Relaxed point defects in Cs3Zn3BiP2 (Cmcm)

Each is one defect in a periodic cell, named by the atoms that it adds and removes. Nearby atoms may have rearranged, and its site needn't be the most stable one. Unless it was free, the lattice is the bulk crystal's, which may come from another functional.

P in place of one Cs atom (Bi6Cs17P13Zn18, charge +1, atomic moments summing to 0.6 μB), relaxed in r2SCAN:
54
Lattice="0 0 11.9814 -12.8467 0 0 -6.4234 -11.1309 0" pbc="T T T"
Cs -16.908 -7.689 0.013
Cs -12.932 -7.459 0.046
Cs -8.717 -7.33 0.054
Cs -6.308 -3.919 0.052
Bi -6.899 -0.795 1.963
Zn -12.929 -9.359 2.947
Bi -12.892 -4.847 2.933
Zn -8.999 -2.556 2.883
Zn -8.871 -9.883 3.046
Bi -6.468 -8.595 2.967
Zn -10.543 -6.194 3.037
Zn -6.531 -5.883 3.015
P -8.615 -4.837 3.017
Zn -3.69 -2.765 3.005
Zn -16.912 -9.952 3.076
P -10.775 -8.544 3.094
Zn -15.239 -6.205 3.092
P -4.37 -4.93 3.051
Zn -12.899 -2.145 3.069
P -2.166 -1.091 3.085
P -10.792 -1.14 3.215
P -15.061 -8.522 3.26
Cs -6.477 -11.106 6.021
Cs -8.674 -7.379 6.021
Cs -4.315 -7.38 6.017
Cs -10.764 -3.732 5.978
Cs -6.378 -3.668 5.993
Cs -8.542 -0.002 5.988
Cs -12.876 -7.402 6.093
Cs -15.006 -3.773 6.135
Cs -4.329 -0.032 6.1
P -8.604 -2.581 8.506
P -17.179 -9.938 8.785
P -8.608 -9.955 8.913
Zn -6.467 -8.969 8.943
Zn -8.822 -4.891 8.89
Zn -10.39 -1.112 8.906
Zn -15.323 -8.544 8.995
P -15.003 -6.216 8.965
P -10.767 -6.247 9.039
Bi -6.449 -6.249 9.035
Zn -4.084 -4.873 8.998
P -4.316 -2.544 8.965
Zn -2.374 -1.192 8.997
Zn -10.439 -8.544 9.13
Zn -12.872 -5.221 9.057
Bi -12.823 -2.482 9.052
Zn -6.529 -1.746 9.245
Bi -12.978 -10.017 9.372
P -7.499 -0.604 11.314
Cs -10.316 -3.385 11.825
Cs -2.207 -3.779 11.882
Cs -3.903 -0.039 11.937
Cs -18.896 -11.12 11.975

P in place of one Cs atom (Bi6Cs17P13Zn18, charge -1, atomic moments summing to 0.5 μB), loosely relaxed in r2SCAN:
54
Lattice="0 0 11.9814 -12.8467 0 0 -6.4234 -11.1309 0" pbc="T T T"
Cs -16.952 -7.595 0.033
Cs -8.662 -7.333 0.036
Cs -12.505 -0.002 0.015
Cs -4.369 0.001 0.047
Cs -12.931 -7.519 0.07
Cs -2.232 -3.653 0.064
Cs -10.764 -3.698 0.23
Cs -6.286 -3.714 0.214
Zn -16.887 -10.037 3.012
Zn -8.824 -10 3.024
Zn -12.886 -9.608 3.047
Bi -6.439 -8.651 3.022
P -10.739 -8.647 3.048
Zn -15.272 -6.304 3.016
Zn -10.507 -6.3 3.026
Zn -6.456 -5.926 3.028
Bi -12.912 -4.938 3.034
P -4.309 -4.942 3.022
P -2.166 -1.204 3.032
P -15.006 -8.614 3.084
P -8.584 -4.923 3.075
Zn -8.812 -2.568 3.087
Zn -4.095 -2.567 3.066
Zn -12.886 -2.168 3.078
P -10.743 -1.24 3.148
Bi -6.459 -1.191 3.118
Cs -15.094 -10.86 5.915
Cs -10.822 -3.799 5.923
Cs -6.223 -3.834 5.92
Cs -17.088 -7.366 6.021
Cs -12.858 -7.388 6.027
Cs -2.225 -3.665 6.046
Cs -19.218 -11.124 6.06
Cs -10.609 -11.11 6.065
Cs -8.63 -7.307 6.067
P -8.543 -2.434 7.988
P -17.141 -9.821 8.861
Bi -12.885 -9.888 9.018
Zn -6.429 -8.876 9.021
Zn -15.228 -8.491 9.003
Zn -10.479 -8.471 9.042
P -14.959 -6.141 9.026
P -10.682 -6.122 9.043
Zn -8.739 -4.652 9.04
Bi -12.821 -2.458 9.038
Zn -6.431 -1.488 9.016
P -8.566 -9.841 9.085
Bi -6.395 -6.114 9.121
Zn -12.819 -5.189 9.064
Zn -4.015 -4.788 9.075
P -4.28 -2.461 9.056
Zn -2.344 -1.07 9.081
Zn -10.394 -1.024 9.101
P -8.559 -2.219 10.161

P in place of one Zn atom (Bi6Cs18P13Zn17, charge +1), loosely relaxed in r2SCAN:
54
Lattice="0 0 11.9814 -12.8467 0 0 -6.4234 -11.1309 0" pbc="T T T"
Cs -15.116 -11.085 0.009
P -15.072 -8.704 2.834
P -10.706 -1.131 2.818
Bi -6.49 -8.601 2.915
Zn -8.902 -10.079 3.009
Zn -12.88 -9.681 2.987
P -10.742 -8.644 2.968
Zn -15.269 -6.322 2.992
Zn -10.479 -6.303 2.968
Zn -6.42 -5.785 2.995
Bi -12.835 -4.935 2.997
P -8.582 -4.913 2.971
P -4.281 -4.932 3.027
Zn -4.047 -2.601 3.027
Zn -8.756 -2.537 2.982
Zn -12.864 -2.149 3.002
Bi -6.395 -1.237 2.997
P -2.149 -1.232 3.051
P -16.933 -10.002 3.422
Cs -19.212 -11.081 6.003
Cs -17.052 -7.497 6.004
Cs -12.848 -7.435 6.029
Cs -8.662 -7.431 6.021
Cs -10.596 -3.712 6.026
Cs -6.4 -3.698 6.04
Cs -2.213 -3.726 6.029
Cs -8.59 -0.045 6.048
Cs -4.189 -0.026 6.051
P -10.702 -6.201 8.943
P -17.126 -9.918 8.993
Bi -12.845 -9.915 9.011
P -8.549 -9.9 8.982
Zn -6.412 -8.947 8.981
Zn -15.214 -8.539 8.999
Zn -10.468 -8.545 8.964
P -14.973 -6.189 8.988
Bi -6.41 -6.214 8.966
Zn -12.836 -5.222 8.956
Zn -8.767 -4.835 8.952
Zn -4.038 -4.835 8.974
Bi -12.832 -2.487 8.976
P -8.543 -2.478 8.993
P -4.27 -2.495 8.986
Zn -6.403 -1.518 9.005
Zn -10.454 -1.119 9
Zn -2.342 -1.124 8.976
Cs -17.071 -7.461 11.947
Cs -12.827 -7.397 11.921
Cs -8.688 -7.398 11.9
Cs -10.602 -3.729 11.915
Cs -6.411 -3.692 11.923
Cs -4.185 -0.018 11.932
Cs -19.241 -11.101 11.953
Cs -2.224 -3.713 11.955

Bi in place of one Cs atom (Bi7Cs17P12Zn18, charge +2), relaxed in r2SCAN:
54
Lattice="0 0 11.9814 -12.8467 0 0 -6.4234 -11.1309 0" pbc="T T T"
Cs -16.975 -7.607 0.019
Cs -6.3 -4.027 0.026
Cs -12.622 -0.012 0.041
Cs -12.906 -7.384 0.084
Cs -8.639 -7.379 0.112
Cs -10.698 -3.648 0.113
Bi -6.59 -1.144 2.323
Zn -4.059 -2.604 2.829
Zn -12.913 -9.536 2.905
Zn -8.906 -2.615 2.908
Zn -16.888 -10.047 2.962
Zn -8.823 -9.981 2.973
Bi -6.433 -8.656 2.977
P -10.758 -8.649 2.997
Zn -10.538 -6.292 3.025
Zn -6.481 -5.939 3.009
P -8.602 -4.932 3.022
P -4.358 -4.927 3.031
P -2.204 -1.193 3.021
P -15.029 -8.611 3.11
Zn -15.267 -6.267 3.059
Bi -12.892 -4.923 3.092
Zn -12.921 -2.198 3.088
P -10.769 -1.245 3.12
Cs -6.415 -3.611 5.829
Cs -10.709 -11.121 5.929
Cs -17.097 -7.395 5.944
Cs -8.666 -7.403 5.95
Cs -8.623 -0.001 5.921
Cs -12.854 -7.455 6.041
Cs -10.604 -3.745 6.03
Cs -2.231 -3.701 5.979
Cs -0.024 -0.007 5.956
P -17.171 -9.882 8.814
P -8.582 -9.907 8.868
Zn -6.467 -8.918 8.902
Bi -6.425 -6.183 8.86
Zn -4.037 -4.852 8.943
P -4.214 -2.516 8.879
Zn -2.316 -1.123 8.941
Zn -15.313 -8.504 8.98
P -14.974 -6.191 8.965
Bi -12.809 -2.489 8.984
Zn -10.352 -8.454 9.104
P -10.737 -6.178 9.146
Zn -12.863 -5.214 9.054
Zn -6.31 -1.625 9.06
Zn -10.484 -1.041 9.07
Zn -8.764 -4.886 9.167
Bi -12.922 -9.98 9.259
P -8.509 -2.394 9.385
Bi -8.101 -0.394 11.413
Cs -10.346 -11.088 11.939
Cs -2.201 -3.733 11.97

Bi in place of one Cs atom (Bi7Cs17P12Zn18, charge -2), relaxed in r2SCAN:
54
Lattice="0 0 11.9814 -12.8467 0 0 -6.4234 -11.1309 0" pbc="T T T"
Cs -12.865 -7.404 0.042
Cs -6.425 -3.76 0.042
Cs -2.294 -3.751 0.038
Cs -10.605 -3.667 0.038
Cs -8.921 -0.047 0.038
Cs -4.113 -0.034 0.043
Zn -12.87 -1.978 2.515
Zn -10.519 -6.275 2.944
Bi -6.439 -1.212 2.942
Zn -8.848 -10.039 3.025
Zn -12.872 -9.611 2.967
Bi -6.446 -8.677 3.05
P -15.007 -8.637 3.011
P -10.735 -8.636 2.956
Zn -15.204 -6.285 2.958
Zn -6.434 -5.946 3.029
P -8.561 -4.938 2.993
P -4.3 -4.948 3.033
Bi -12.856 -4.844 3.013
Zn -8.805 -2.594 3.023
Zn -4.073 -2.585 3.018
Zn -16.917 -10.052 3.053
P -10.692 -1.254 3.233
P -2.192 -1.214 3.221
Cs -17.043 -7.356 5.943
Cs -8.666 -7.351 5.923
Cs -12.866 -0.083 5.907
Cs -12.85 -7.439 5.953
Cs -10.657 -3.685 6.001
Cs -6.41 -3.683 5.992
Cs -2.159 -3.638 6.002
Cs -8.538 -0.001 5.978
Cs -4.26 -0.015 6.029
P -17.062 -9.846 8.633
P -8.584 -9.803 8.661
Zn -6.394 -9.021 8.896
Zn -15.181 -8.492 8.929
Zn -10.488 -8.49 8.917
Zn -10.396 -1.019 8.944
Bi -6.408 -6.204 8.98
P -14.968 -6.136 8.989
P -10.699 -6.149 8.977
Zn -8.758 -4.795 9.019
Zn -4.051 -4.783 9.023
Bi -12.774 -2.384 9.036
P -8.511 -2.441 9.021
P -4.221 -2.44 9.017
Zn -6.363 -1.505 9.043
Bi -12.842 -9.889 9.096
Zn -12.83 -5.212 9.083
Zn -2.302 -0.976 9.138
Bi -13.015 -0.7 11.718
Cs -8.518 -7.793 11.9
Cs -17.165 -7.736 11.932

Bi in place of one Cs atom (Bi7Cs17P12Zn18, charge -4), loosely relaxed in r2SCAN:
54
Lattice="0 0 11.9814 -12.8467 0 0 -6.4234 -11.1309 0" pbc="T T T"
Cs -13.055 -7.748 0.041
Cs -2.25 -3.717 0.003
Cs -12.769 -0.064 0.037
Cs -4.521 -0.021 0.01
Bi -8.917 -0.354 0.263
Zn -16.602 -10.281 2.618
Zn -8.909 -2.354 2.686
Zn -6.497 -5.91 2.835
Zn -8.767 -9.964 2.894
Bi -6.373 -8.643 2.893
Zn -10.46 -6.255 2.89
Bi -12.889 -4.948 2.926
P -4.327 -4.949 2.876
P -8.586 -4.816 2.862
P -2.184 -1.201 2.905
P -10.703 -8.616 2.982
Zn -15.264 -6.331 3.012
Zn -4.102 -2.581 3.023
Zn -12.915 -2.197 3.031
Zn -12.85 -9.599 3.141
P -14.969 -8.618 3.327
Bi -6.392 -1.196 3.308
P -10.87 -1.276 3.51
Cs -17.135 -7.437 5.907
Cs -8.639 -7.399 5.947
Cs -6.439 -3.835 5.896
Cs -10.563 -3.725 5.936
Cs -10.448 -11.113 6.005
Cs -6.45 -11.027 5.981
Cs -12.813 -7.301 6.004
Cs -2.207 -3.666 5.984
Cs -8.755 -0.056 6.039
P -17.131 -9.847 8.715
P -8.476 -2.498 8.677
Bi -12.813 -9.909 8.776
Zn -15.208 -8.522 8.886
Zn -8.758 -4.798 8.934
Zn -6.374 -1.55 8.88
Zn -6.395 -8.925 8.98
Zn -10.482 -8.532 8.961
P -14.939 -6.166 8.953
P -10.692 -6.186 8.962
Zn -12.818 -5.131 9.012
Zn -4.012 -4.817 9.013
P -4.217 -2.472 9.005
Bi -12.701 -2.4 8.953
P -8.546 -9.878 9.08
Bi -6.388 -6.182 9.054
Zn -2.255 -1.132 9.052
Zn -10.007 -0.848 9.626
Cs -16.927 -7.767 11.929
Cs -8.694 -7.399 11.923
Cs -10.681 -3.758 11.907
Cs -6.587 -3.448 11.961

Bi in place of one Cs atom (Bi7Cs17P12Zn18, charge +1, atomic moments summing to 0.6 μB), loosely relaxed in r2SCAN:
54
Lattice="0 0 11.9814 -12.8467 0 0 -6.4234 -11.1309 0" pbc="T T T"
Cs -16.942 -7.661 0.017
Cs -2.218 -3.73 0.025
Cs -12.568 -0.008 0.042
Cs -12.92 -7.44 0.088
Cs -8.637 -7.395 0.089
Cs -6.31 -3.961 0.054
Cs -10.623 -3.607 0.101
Bi -6.545 -1.156 2.618
Zn -4.106 -2.573 2.898
Zn -16.872 -10.051 3.015
Zn -8.816 -9.995 2.975
Zn -12.902 -9.552 2.962
Bi -6.431 -8.653 2.968
P -10.745 -8.648 2.99
Zn -10.521 -6.295 3.021
Zn -6.465 -5.928 3.011
P -8.594 -4.93 3.022
P -4.338 -4.925 3.024
Zn -8.876 -2.6 2.968
P -2.191 -1.207 3.011
Zn -15.266 -6.274 3.062
Bi -12.879 -4.926 3.06
Zn -12.908 -2.195 3.079
P -15.018 -8.607 3.164
P -10.762 -1.25 3.163
Cs -8.662 -7.412 5.949
Cs -4.277 -7.38 5.941
Cs -6.43 -3.634 5.869
Cs -4.291 0 5.919
Cs -12.847 -7.425 6.03
Cs -10.621 -3.733 6.032
Cs -2.227 -3.699 5.977
Cs -8.623 -0.014 5.955
Cs -0.046 -0.007 5.961
P -17.201 -9.86 8.755
P -8.596 -9.9 8.903
Zn -6.482 -8.906 8.893
Zn -15.338 -8.487 8.941
Bi -6.434 -6.176 8.923
P -4.224 -2.508 8.888
P -14.985 -6.175 8.967
Zn -4.049 -4.84 8.954
Bi -12.819 -2.477 9.012
Zn -6.325 -1.612 9.012
Zn -2.327 -1.115 8.96
Zn -10.477 -1.015 9.03
Bi -12.941 -9.936 9.142
Zn -10.399 -8.473 9.083
P -10.743 -6.182 9.12
Zn -12.866 -5.204 9.062
Zn -8.785 -4.865 9.11
P -8.548 -2.423 9.115
Bi -7.963 -0.52 11.258
Cs -4.02 -0.002 11.959

Bi in place of one Cs atom (Bi7Cs17P12Zn18, charge -1, atomic moments summing to 0.6 μB), loosely relaxed in r2SCAN:
54
Lattice="0 0 11.9814 -12.8467 0 0 -6.4234 -11.1309 0" pbc="T T T"
Cs -6.434 -3.736 0.032
Cs -2.257 -3.71 0.042
Cs -10.662 -3.601 0.048
Cs -8.939 -0.01 0.011
Cs -12.866 -7.431 0.053
Cs -4.164 -0.005 0.061
Zn -12.877 -2.093 2.937
Bi -6.441 -1.222 2.948
Zn -16.929 -10.045 3.031
Zn -8.833 -10.041 3.022
Zn -12.875 -9.62 2.979
P -10.736 -8.655 2.986
Bi -6.448 -8.691 2.979
P -15.008 -8.647 3.006
Zn -15.231 -6.304 2.969
Zn -10.508 -6.299 2.959
Zn -6.444 -5.951 2.979
P -4.312 -4.962 3.003
Bi -12.866 -4.893 3.02
P -8.569 -4.945 2.981
Zn -8.8 -2.605 3.017
Zn -4.083 -2.608 3.022
P -10.701 -1.255 3.169
P -2.191 -1.23 3.173
Cs -14.966 -11.124 5.946
Cs -8.642 -7.373 5.945
Cs -6.442 -11.116 5.953
Cs -17.065 -7.37 5.951
Cs -12.854 -7.445 5.963
Cs -10.614 -3.711 5.984
Cs -6.409 -3.7 6.002
Cs -2.213 -3.677 6.016
Cs -4.215 -0.027 6.03
P -17.025 -9.844 8.639
P -8.562 -9.808 8.732
Zn -15.142 -8.495 8.927
Bi -12.726 -2.398 8.907
Zn -10.33 -1.019 8.883
Zn -6.359 -9.039 8.994
Zn -10.482 -8.488 8.967
Bi -6.403 -6.227 9.003
P -14.963 -6.14 9.01
P -10.688 -6.141 8.996
Zn -8.741 -4.799 9.021
Zn -4.056 -4.804 9.019
P -8.481 -2.451 9.007
P -4.211 -2.463 9.014
Zn -6.34 -1.507 9.017
Bi -12.819 -9.899 9.068
Zn -12.828 -5.243 9.085
Zn -2.332 -0.997 9.15
Bi -0.325 -0.558 11.365
Cs -17.125 -7.646 11.944
Cs -8.591 -7.647 11.938

Bi in place of one Cs atom (Bi7Cs17P12Zn18, charge -3, atomic moments summing to 0.5 μB), relaxed in r2SCAN:
54
Lattice="0 0 11.9814 -12.8467 0 0 -6.4234 -11.1309 0" pbc="T T T"
Cs -2.239 -3.709 0.001
Cs -4.506 -0.025 0.01
Cs -13.059 -7.722 0.051
Bi -9.062 -0.326 0.241
Zn -16.671 -10.124 2.681
Zn -8.801 -2.474 2.835
Zn -8.758 -9.985 2.909
Bi -6.361 -8.647 2.922
Zn -10.461 -6.281 2.931
Zn -6.453 -5.908 2.866
P -8.564 -4.873 2.912
P -4.305 -4.937 2.891
P -2.15 -1.207 2.932
P -10.694 -8.64 2.983
Zn -15.241 -6.296 3.017
Bi -12.853 -4.938 2.951
Zn -4.082 -2.576 3.024
Zn -12.877 -2.198 2.986
Zn -12.851 -9.588 3.122
P -10.765 -1.259 3.238
P -14.953 -8.58 3.331
Bi -6.376 -1.19 3.264
Cs -6.417 -3.813 5.936
Cs -10.579 -3.663 5.946
Cs -19.21 -11.095 5.957
Cs -10.473 -11.111 6.007
Cs -17.112 -7.413 5.952
Cs -8.626 -7.401 5.95
Cs -12.81 -7.316 6.021
Cs -2.223 -3.681 5.992
Cs -8.748 -0.034 6.022
P -17.138 -9.865 8.736
P -8.501 -2.493 8.717
Bi -12.828 -9.92 8.822
Zn -15.214 -8.54 8.895
P -10.69 -6.189 8.949
Zn -8.758 -4.806 8.939
Zn -6.389 -1.542 8.873
P -8.547 -9.881 9.027
Zn -6.399 -8.926 8.962
Zn -10.481 -8.537 8.964
P -14.943 -6.178 8.977
Zn -12.817 -5.163 9.017
Zn -4.012 -4.822 9.034
P -4.234 -2.479 9
Bi -12.735 -2.427 8.954
Zn -2.287 -1.125 9.012
Bi -6.393 -6.186 9.054
Zn -10.19 -0.95 9.492
Cs -16.956 -7.665 11.93
Cs -8.69 -7.42 11.932
Cs -10.655 -3.772 11.913
Cs -6.584 -3.465 11.956
Cs 0 0 11.958

Bi in place of one Zn atom (Bi7Cs18P12Zn17, charge +1), loosely relaxed in r2SCAN:
54
Lattice="0 0 11.9814 -12.8467 0 0 -6.4234 -11.1309 0" pbc="T T T"
P -14.843 -8.454 2.65
P -10.797 -1.46 2.599
Zn -12.816 -9.599 2.947
Bi -6.581 -8.55 2.899
Zn -8.786 -2.636 2.945
Zn -8.867 -10.081 3.031
P -10.689 -8.654 2.979
Zn -10.447 -6.328 2.97
Zn -15.239 -6.185 2.957
Zn -6.405 -5.81 3.025
Bi -12.805 -4.952 2.987
P -8.554 -4.956 2.99
Zn -4.132 -2.548 3.033
Zn -12.956 -2.235 2.963
Bi -6.489 -1.179 3.042
P -4.297 -4.887 3.073
P -2.188 -1.242 3.095
Bi -16.887 -10.041 3.446
Cs -12.871 -7.474 5.986
Cs -8.654 -7.414 6.02
Cs -10.61 -3.668 5.981
Cs -6.412 -3.701 6.039
Cs -2.203 -3.719 6.022
Cs -4.214 -0.007 6.049
Cs -6.498 -11.105 6.069
Cs -17.055 -7.379 6.053
Cs -8.487 -0.135 6.247
P -10.7 -6.199 8.858
Zn -12.833 -5.227 8.937
P -17.122 -9.915 8.979
P -8.546 -9.893 8.996
Zn -6.404 -8.936 9
Zn -15.2 -8.54 9.02
Zn -10.459 -8.538 8.954
P -14.971 -6.189 8.98
Bi -6.409 -6.203 8.997
Zn -8.767 -4.835 8.959
Zn -4.034 -4.833 9.003
Bi -12.845 -2.494 8.994
P -8.545 -2.486 9.027
P -4.273 -2.497 9.007
Zn -6.397 -1.524 9.019
Zn -10.475 -1.128 9.02
Zn -2.361 -1.114 9.025
Bi -12.818 -9.908 9.06
Cs -15.087 -11.115 11.945
Cs -8.707 -7.399 11.879
Cs -12.756 -7.328 11.86
Cs -10.602 -3.84 11.855
Cs -6.421 -11.103 11.957
Cs -17.078 -7.455 11.955
Cs -6.414 -3.691 11.967
Cs -2.234 -3.715 11.971
Cs -4.183 -0.014 11.975

Cs in place of one P atom (Bi6Cs19P11Zn18, charge +2), loosely relaxed in r2SCAN:
54
Lattice="0 0 11.9814 -12.8467 0 0 -6.4234 -11.1309 0" pbc="T T T"
Cs -14.907 -8.708 2.457
Bi -12.906 -5.068 2.773
P -4.262 -4.761 2.797
P -10.805 -1.481 2.777
Zn -12.962 -2.379 2.904
Zn -17.689 -10.478 3.025
Zn -11.906 -10.04 3.036
Zn -8.597 -10.011 3.006
P -10.369 -8.487 2.952
Bi -6.351 -8.438 3.009
Zn -10.476 -6.127 2.964
Zn -6.335 -5.621 2.981
P -8.504 -4.9 2.994
Zn -8.842 -2.645 2.968
Zn -4.04 -2.472 2.953
Bi -6.497 -1.235 3.007
P -2.105 -1.184 3.063
Zn -15.371 -5.973 3.897
Cs -10.742 -3.741 5.95
Cs -12.755 -7.395 6.008
Cs -8.618 -7.353 6.012
Cs -6.377 -3.712 6.02
Cs -15.164 -11.124 6.063
Cs -6.511 -11.123 6.109
Cs -2.22 -3.625 6.075
Cs -4.16 -0.036 6.107
Cs -4.437 -7.525 6.262
P -8.592 -2.458 8.807
Zn -10.463 -8.534 8.944
P -10.723 -6.197 8.889
Zn -12.864 -5.227 8.944
Zn -8.835 -4.794 8.896
Zn -6.435 -1.519 8.895
Zn -10.536 -1.125 8.922
Bi -12.855 -9.923 8.963
P -8.559 -9.887 8.972
Zn -6.436 -8.898 9.022
Zn -15.208 -8.542 9.012
P -14.992 -6.186 9.035
Bi -6.481 -6.141 9.036
Zn -4.054 -4.813 8.994
Bi -12.863 -2.509 9.012
P -4.302 -2.486 8.962
Zn -2.369 -1.124 8.967
P -17.153 -9.905 9.067
Cs -12.619 -7.366 11.743
Cs -8.71 -0.274 11.723
Cs -4.293 -7.242 11.827
Cs -4.135 -0.072 11.846
Cs -8.602 -7.396 11.926
Cs -10.581 -3.798 11.855
Cs -6.453 -3.592 11.885
Cs -0.1 -0.011 11.881
Cs -2.234 -3.722 11.959

Cs in place of one P atom (Bi6Cs19P11Zn18, charge +4), relaxed in r2SCAN:
54
Lattice="0 0 11.9814 -12.8467 0 0 -6.4234 -11.1309 0" pbc="T T T"
P -10.809 -1.526 2.898
Zn -17.759 -10.545 2.998
Zn -12.013 -10.101 2.977
Zn -8.675 -10.054 3.007
Cs -15.048 -8.614 2.988
P -10.452 -8.58 2.994
Bi -6.431 -8.524 3.011
Zn -10.345 -6.305 3.006
Zn -6.42 -5.838 3.002
Zn -15.19 -5.283 2.997
Bi -12.695 -4.981 2.993
P -8.518 -4.953 3.018
P -4.446 -4.711 2.981
Zn -8.87 -2.712 2.986
Zn -4.109 -2.41 2.999
Zn -12.989 -2.282 2.98
Bi -6.572 -1.289 3.016
P -2.154 -1.209 3.009
Cs -8.609 -7.43 6.114
Cs -10.63 -3.739 6.104
Cs -6.431 -3.683 6.104
Cs -6.52 -11.121 6.17
Cs -12.7 -7.383 6.19
Cs -4.26 -7.329 6.223
Cs -2.222 -3.644 6.159
Cs -8.725 -0.143 6.196
Cs -4.171 -0.055 6.159
P -17.131 -9.899 8.983
Bi -12.843 -9.931 8.989
P -8.551 -9.895 8.991
Zn -6.417 -8.924 8.993
Zn -15.181 -8.552 8.987
Zn -10.46 -8.549 8.983
P -14.97 -6.189 8.987
P -10.704 -6.204 8.968
Bi -6.425 -6.183 8.995
Zn -12.838 -5.212 8.969
Zn -8.792 -4.823 8.971
Zn -4.042 -4.817 8.992
Bi -12.842 -2.497 8.983
P -8.575 -2.475 8.983
P -4.289 -2.49 8.985
Zn -6.423 -1.535 8.986
Zn -10.515 -1.122 8.985
Zn -2.361 -1.12 8.985
Cs -6.516 -11.114 11.806
Cs -12.7 -7.366 11.766
Cs -4.255 -7.327 11.758
Cs -10.625 -3.767 11.843
Cs -2.214 -3.635 11.813
Cs -8.715 -0.15 11.781
Cs -4.167 -0.056 11.814
Cs -8.609 -7.43 11.871
Cs -6.436 -3.669 11.876

Cs in place of one P atom (Bi6Cs19P11Zn18, charge -2), loosely relaxed in r2SCAN:
54
Lattice="0 0 11.9814 -12.8467 0 0 -6.4234 -11.1309 0" pbc="T T T"
Cs -15.061 -11.06 0.036
Cs -10.646 -3.866 0.031
Cs -8.836 -7.463 0.085
Cs -6.322 -3.745 0.134
Cs -12.825 -0.021 0.089
Zn -12.176 -9.751 1.957
Zn -15.551 -5.851 2.147
P -10.798 -1.399 2.622
Bi -6.34 -8.6 2.852
Zn -8.83 -2.63 2.923
Zn -8.704 -9.972 3.023
Zn -6.469 -5.873 3.009
P -8.604 -4.948 2.965
Zn -12.921 -2.33 2.965
P -2.171 -1.21 2.983
Zn -10.507 -6.302 3.055
Zn -4.178 -2.471 3.097
Bi -6.541 -1.119 3.094
Bi -12.931 -5.038 3.211
P -10.611 -8.64 3.34
Cs -14.657 -8.624 3.41
P -4.428 -4.786 3.357
Zn -17.288 -10.498 3.846
Cs -10.714 -11.124 5.935
Cs -2.229 -3.721 5.936
Cs -10.572 -3.52 5.9
Cs -8.509 -7.358 5.968
Cs -4.336 -7.428 6.004
Cs -6.513 -3.706 6.023
Cs -0.254 -0.027 6.041
Cs -12.619 -7.402 6.168
Cs -8.474 -0.211 6.255
P -14.977 -6.19 8.838
P -17.12 -9.918 8.944
Zn -15.177 -8.547 8.94
P -10.693 -6.169 8.901
Zn -12.843 -5.186 8.918
Zn -4.046 -4.841 8.95
P -4.277 -2.503 8.943
Zn -2.355 -1.122 8.913
P -8.546 -9.887 8.957
Zn -6.411 -8.94 8.989
Zn -10.431 -8.507 8.968
Bi -6.463 -6.176 9.028
Zn -8.795 -4.793 9.007
Bi -12.821 -2.48 8.976
Zn -6.395 -1.513 9.047
Bi -12.798 -9.891 9.088
Zn -10.469 -1.111 9.077
P -8.544 -2.461 9.158
Cs -4.411 -7.63 11.75
Cs -12.878 -7.083 11.843
Cs -3.989 -0.164 11.818
Cs -2.153 -3.569 11.905

Cs in place of one P atom (Bi6Cs19P11Zn18, charge +3, atomic moments summing to 0.4 μB), loosely relaxed in r2SCAN:
54
Lattice="0 0 11.9814 -12.8467 0 0 -6.4234 -11.1309 0" pbc="T T T"
Cs -14.94 -8.748 2.584
P -10.808 -1.499 2.744
Bi -12.84 -5.029 2.766
P -4.343 -4.732 2.797
Zn -17.732 -10.514 3.029
Zn -11.922 -10.072 3.032
Zn -8.609 -10.019 3.024
P -10.39 -8.519 2.957
Bi -6.365 -8.463 3.013
Zn -10.445 -6.196 3.02
Zn -6.377 -5.701 3.024
P -8.523 -4.924 3.009
Zn -8.856 -2.67 2.971
Zn -4.063 -2.438 2.96
Zn -12.972 -2.331 2.953
Bi -6.527 -1.248 2.999
P -2.122 -1.189 3.06
Zn -15.286 -5.703 3.567
Cs -12.778 -7.372 6.04
Cs -10.718 -3.728 5.989
Cs -6.399 -3.692 6.041
Cs -6.521 -11.106 6.144
Cs -8.611 -7.394 6.051
Cs -2.223 -3.627 6.129
Cs -8.735 -0.061 6.102
Cs -4.153 -0.047 6.131
Cs -4.303 -7.418 6.188
Bi -12.853 -9.927 8.95
Zn -10.461 -8.54 8.945
P -10.714 -6.201 8.89
Zn -8.815 -4.808 8.899
P -8.589 -2.466 8.857
Zn -6.432 -1.528 8.936
Zn -10.534 -1.125 8.939
P -17.147 -9.902 9.016
P -8.556 -9.886 8.988
Zn -6.429 -8.901 9.012
Zn -15.203 -8.546 9.006
P -14.979 -6.187 9.013
Bi -6.459 -6.157 8.997
Zn -12.851 -5.218 8.951
Zn -4.048 -4.816 8.991
Bi -12.863 -2.501 9.014
P -4.299 -2.489 8.983
Zn -2.373 -1.12 8.997
Cs -12.634 -7.377 11.722
Cs -8.711 -0.246 11.72
Cs -6.524 -11.119 11.848
Cs -4.285 -7.282 11.79
Cs -10.589 -3.81 11.828
Cs -4.153 -0.058 11.838
Cs -8.601 -7.401 11.897
Cs -2.237 -3.704 11.932
Cs -6.456 -3.63 11.87
